Relaxed structures from a DFT study of the reaction PH2C(CH3)3(g) → PHC(CH3)3* + H* (dissociative adsorption; PHC(CH3)3 goes to the In atom and H to the P atom) at two bonded surface atoms (bare In and bare P) on clean InP(110)

They can include metastable forms, forms that only their symmetry keeps from distorting, and reference structures, such as a clean host or a free molecule. Many lattices were held, and may come from another functional. Learned potentials proposed many of the starting structures, and made any amorphous part.

A slab (4 C, 23 H, 30 In and 31 P atoms), relaxed in r2SCAN+rVV10 with the first 24 atoms held:
88
Lattice="12.4857 0 0 0 11.7716 0 0 0 27.5" pbc="T T F"
H 0 1.01 6
H 4.162 1.01 6
H 8.324 1.01 6
H 0 6.896 6
H 4.162 6.896 6
H 8.324 6.896 6
H 2.081 3.589 6.261
H 6.243 3.589 6.261
H 10.405 3.589 6.261
H 2.081 9.475 6.261
H 6.243 9.475 6.261
H 10.405 9.475 6.261
In 0 0 7.429
In 4.162 0 7.429
In 8.324 0 7.429
P 2.081 4.414 7.429
P 6.243 4.414 7.429
P 10.405 4.414 7.429
In 0 5.886 7.429
In 4.162 5.886 7.429
In 8.324 5.886 7.429
P 2.081 10.3 7.429
P 6.243 10.3 7.429
P 10.405 10.3 7.429
P -0.001 1.388 9.531
P 4.162 1.393 9.528
P 8.324 1.393 9.529
In 2.079 2.867 9.481
In 6.242 2.869 9.485
In 10.407 2.867 9.482
P 0 7.28 9.53
P 4.163 7.265 9.541
P 8.323 7.271 9.536
In 2.088 8.747 9.48
In 6.24 8.744 9.473
In 10.401 8.749 9.48
P 2.078 4.306 11.592
P 6.242 4.299 11.607
P 10.408 4.305 11.597
In 0.001 5.793 11.577
In 4.161 5.783 11.601
In 8.322 5.782 11.586
P 2.083 10.191 11.594
P 6.243 10.188 11.584
P 10.4 10.185 11.597
In 4.166 11.676 11.572
In 8.321 11.675 11.573
In 12.482 11.668 11.575
P 0.006 1.386 13.655
P 4.163 1.403 13.652
P 8.314 1.404 13.65
In 2.083 2.878 13.743
In 10.406 2.856 13.743
P 0.006 7.271 13.673
P 4.165 7.265 13.675
P 8.322 7.268 13.677
In 2.095 8.743 13.738
In 6.239 8.743 13.724
In 10.406 8.739 13.745
In 6.233 2.893 13.781
In 0.002 5.362 15.321
In 8.313 5.376 15.345
In 0.007 11.27 15.314
In 4.167 11.287 15.3
In 8.351 11.287 15.299
In 4.157 5.548 15.533
P 6.261 10.054 15.933
P 2.078 4.129 15.956
P 10.401 4.134 15.972
P 6.231 4.156 15.997
P 2.094 10.034 15.968
P 10.413 10.028 15.973
P 3.716 6.597 18.005
H 6.468 7.693 17.999
H 4.584 9.404 18.086
H 2.399 7.077 18.181
H 3.563 5.361 18.67
H 6.422 6.243 19.031
C 6.18 7.31 18.983
C 4.366 9.052 19.097
C 4.697 7.569 19.261
H 3.315 9.257 19.318
H 6.785 7.829 19.734
H 4.984 9.632 19.791
C 4.323 7.102 20.668
H 4.575 6.05 20.825
H 3.257 7.236 20.868
H 4.88 7.696 21.402

A slab (4 C, 23 H, 30 In and 31 P atoms), relaxed in r2SCAN+rVV10 with the first 24 atoms held:
88
Lattice="12.4857 0 0 0 11.7716 0 0 0 27.5" pbc="T T F"
H 0 1.01 6
H 4.162 1.01 6
H 8.324 1.01 6
H 0 6.896 6
H 4.162 6.896 6
H 8.324 6.896 6
H 2.081 3.589 6.261
H 6.243 3.589 6.261
H 10.405 3.589 6.261
H 2.081 9.475 6.261
H 6.243 9.475 6.261
H 10.405 9.475 6.261
In 0 0 7.429
In 4.162 0 7.429
In 8.324 0 7.429
P 2.081 4.414 7.429
P 6.243 4.414 7.429
P 10.405 4.414 7.429
In 0 5.886 7.429
In 4.162 5.886 7.429
In 8.324 5.886 7.429
P 2.081 10.3 7.429
P 6.243 10.3 7.429
P 10.405 10.3 7.429
P 0.001 1.386 9.537
P 4.163 1.383 9.537
P 8.322 1.394 9.528
In 2.084 2.859 9.466
In 6.239 2.865 9.476
In 10.406 2.865 9.481
P 0.001 7.288 9.523
P 4.165 7.263 9.549
P 8.323 7.272 9.538
In 2.095 8.749 9.483
In 6.238 8.746 9.476
In 10.398 8.752 9.478
P 2.086 4.332 11.552
P 6.242 4.309 11.584
P 10.403 4.315 11.593
In 4.18 5.806 11.636
In 8.316 5.796 11.597
In 12.48 5.798 11.562
P 2.085 10.172 11.61
P 6.251 10.173 11.598
P 10.392 10.194 11.588
In 0.002 11.658 11.577
In 4.17 11.651 11.576
In 8.313 11.682 11.574
P 8.299 1.422 13.639
In 2.096 2.825 13.612
P 12.484 7.316 13.633
P 4.174 1.382 13.655
P 12.481 1.392 13.659
In 10.395 2.86 13.727
P 8.312 7.256 13.705
In 10.376 8.759 13.737
In 6.21 2.924 13.755
P 4.177 7.208 13.751
In 2.14 8.732 13.772
In 6.213 8.735 13.754
In 12.333 5.466 15.298
In 4.155 11.271 15.327
In 8.325 11.309 15.296
In 12.484 11.257 15.305
In 8.301 5.355 15.375
P 2.146 4.446 15.604
In 4.409 5.846 15.945
P 6.252 4.087 15.997
P 10.396 4.103 15.995
P 2.074 10.037 15.987
P 10.391 10.044 15.959
P 6.257 10.064 15.958
H 1.931 3.553 16.684
H 4.415 8.415 17.455
H 6.875 6.263 17.862
P 3.884 7.218 18.009
H 6.835 8.013 18.172
C 6.694 7.028 18.626
H 5.257 4.707 18.995
C 5.297 6.877 19.223
H 7.454 6.897 19.408
C 5.109 5.463 19.774
H 5.257 8.922 19.981
H 4.11 5.329 20.198
C 5.124 7.901 20.351
H 5.841 5.27 20.567
H 4.133 7.831 20.808
H 5.875 7.724 21.13

A slab (4 C, 23 H, 30 In and 31 P atoms), relaxed in r2SCAN+rVV10 with the first 24 atoms held:
88
Lattice="12.4857 0 0 0 11.7716 0 0 0 27.5" pbc="T T F"
H 0 1.01 6
H 4.162 1.01 6
H 8.324 1.01 6
H 0 6.896 6
H 4.162 6.896 6
H 8.324 6.896 6
H 2.081 3.589 6.261
H 6.243 3.589 6.261
H 10.405 3.589 6.261
H 2.081 9.475 6.261
H 6.243 9.475 6.261
H 10.405 9.475 6.261
In 0 0 7.429
In 4.162 0 7.429
In 8.324 0 7.429
P 2.081 4.414 7.429
P 6.243 4.414 7.429
P 10.405 4.414 7.429
In 0 5.886 7.429
In 4.162 5.886 7.429
In 8.324 5.886 7.429
P 2.081 10.3 7.429
P 6.243 10.3 7.429
P 10.405 10.3 7.429
P 4.161 1.392 9.53
P 8.325 1.391 9.53
P 12.484 1.391 9.532
In 2.079 2.867 9.483
In 6.243 2.865 9.479
In 10.404 2.869 9.483
P 0.002 7.277 9.533
P 4.163 7.267 9.538
P 8.325 7.278 9.533
In 2.088 8.747 9.477
In 6.239 8.746 9.477
In 10.407 8.751 9.481
P 2.077 4.303 11.6
P 6.242 4.303 11.594
P 10.404 4.311 11.597
In 0.002 5.792 11.582
In 4.16 5.782 11.595
In 8.317 5.791 11.582
P 2.081 10.188 11.593
P 6.242 10.187 11.594
P 10.405 10.187 11.599
In 0.001 11.672 11.575
In 4.162 11.673 11.572
In 8.322 11.671 11.573
P 4.16 1.404 13.649
P 8.317 1.404 13.645
P 0.013 1.397 13.654
In 10.41 2.86 13.74
P 4.165 7.25 13.671
P 0.006 7.272 13.678
P 8.321 7.275 13.676
In 2.101 8.736 13.733
In 6.228 8.74 13.738
In 10.408 8.742 13.747
In 2.09 2.893 13.769
In 6.231 2.889 13.757
In 0.012 5.371 15.335
In 8.323 5.369 15.325
In 4.164 11.294 15.304
In 8.349 11.295 15.301
In 12.483 11.28 15.308
In 4.164 5.549 15.566
P 2.088 4.142 15.987
P 6.242 4.139 15.971
P 10.408 4.136 15.97
P 2.086 10.043 15.956
P 10.409 10.034 15.974
P 6.258 10.066 15.951
H 4.372 8.562 17.418
P 4.062 7.213 17.686
H 6.782 6.127 18.094
H 2.753 7.356 18.193
H 6.816 7.878 18.409
C 6.539 6.904 18.825
H 4.902 4.693 18.941
C 5.057 6.853 19.21
C 4.677 5.453 19.696
H 7.148 6.727 19.717
H 3.615 5.386 19.949
H 5.011 8.911 19.93
C 4.751 7.906 20.275
H 5.254 5.214 20.595
H 3.694 7.901 20.556
H 5.34 7.693 21.173

A slab (4 C, 23 H, 30 In and 31 P atoms), relaxed in r2SCAN+rVV10 with the first 24 atoms held:
88
Lattice="12.4857 0 0 0 11.7716 0 0 0 27.5" pbc="T T F"
H 0 1.01 6
H 4.162 1.01 6
H 8.324 1.01 6
H 0 6.896 6
H 4.162 6.896 6
H 8.324 6.896 6
H 2.081 3.589 6.261
H 6.243 3.589 6.261
H 10.405 3.589 6.261
H 2.081 9.475 6.261
H 6.243 9.475 6.261
H 10.405 9.475 6.261
In 0 0 7.429
In 4.162 0 7.429
In 8.324 0 7.429
P 2.081 4.414 7.429
P 6.243 4.414 7.429
P 10.405 4.414 7.429
In 0 5.886 7.429
In 4.162 5.886 7.429
In 8.324 5.886 7.429
P 2.081 10.3 7.429
P 6.243 10.3 7.429
P 10.405 10.3 7.429
P -0.001 1.39 9.532
P 4.161 1.392 9.53
P 8.325 1.393 9.529
In 2.08 2.867 9.48
In 6.243 2.867 9.481
In 10.406 2.869 9.483
P 0.002 7.279 9.532
P 4.163 7.265 9.542
P 8.325 7.274 9.534
In 2.089 8.747 9.479
In 6.24 8.743 9.472
In 10.405 8.75 9.479
P 2.076 4.308 11.592
P 6.24 4.304 11.598
P 10.406 4.309 11.597
In 0 5.795 11.581
In 4.159 5.787 11.605
In 8.319 5.787 11.583
P 2.08 10.186 11.597
P 6.242 10.187 11.584
P 10.4 10.185 11.597
In 4.162 11.671 11.571
In 8.32 11.673 11.57
In 12.483 11.667 11.572
P 4.161 1.402 13.647
P 8.316 1.406 13.641
P 0.005 1.385 13.653
In 2.083 2.877 13.742
In 10.408 2.858 13.74
P 0.003 7.271 13.679
P 4.163 7.267 13.683
P 8.322 7.27 13.676
In 2.091 8.743 13.746
In 6.237 8.744 13.726
In 10.405 8.741 13.748
In 6.232 2.889 13.763
In 0.003 5.362 15.326
In 8.314 5.37 15.334
In 0.005 11.274 15.316
In 4.16 11.29 15.3
In 8.351 11.294 15.293
In 4.159 5.535 15.528
P 6.259 10.065 15.929
P 2.078 4.124 15.957
P 6.236 4.141 15.98
P 10.401 4.132 15.971
P 2.091 10.037 15.975
P 10.409 10.034 15.974
H 6.556 7.653 17.803
P 3.857 6.47 18.059
H 4.607 9.285 18.105
H 2.551 6.892 18.392
H 3.82 5.205 18.685
H 6.667 6.19 18.813
C 6.382 7.247 18.804
C 4.521 8.915 19.129
C 4.926 7.445 19.235
H 7.04 7.782 19.498
H 3.494 9.072 19.471
H 5.189 9.517 19.755
C 4.717 6.937 20.662
H 5.03 5.895 20.768
H 3.67 7.016 20.969
H 5.317 7.544 21.349
